Relaxed surfaces of SnSb3 (R-3m)

Miller indices refer to the conventional cell with roughly a = 8.8 Å, c = 11.2 Å. A slab's termination, or an adsorbate's site, needn't be the most stable one. Unless it was free, the lattice is the bulk crystal's, which may come from another functional.

A (0001) slab (12 Sb and 4 Sn atoms), relaxed in RPBE:
16
Lattice="8.7611 0 0 -4.3806 7.5874 0 0 0 19.8933" pbc="T T F"
Sn 0 0 7.236
Sb -2.178 3.8 7.167
Sb 2.178 3.8 7.167
Sb 0 7.574 7.167
Sn 4.381 2.529 8.743
Sb 0 2.642 8.681
Sb -2.092 6.266 8.681
Sb 2.092 6.266 8.681
Sb 2.288 1.321 11.212
Sb 6.473 1.321 11.212
Sb 4.381 4.945 11.212
Sn 0 5.058 11.15
Sn 0 0 12.658
Sb 4.381 0.014 12.726
Sb 2.202 3.787 12.726
Sb 6.559 3.787 12.726
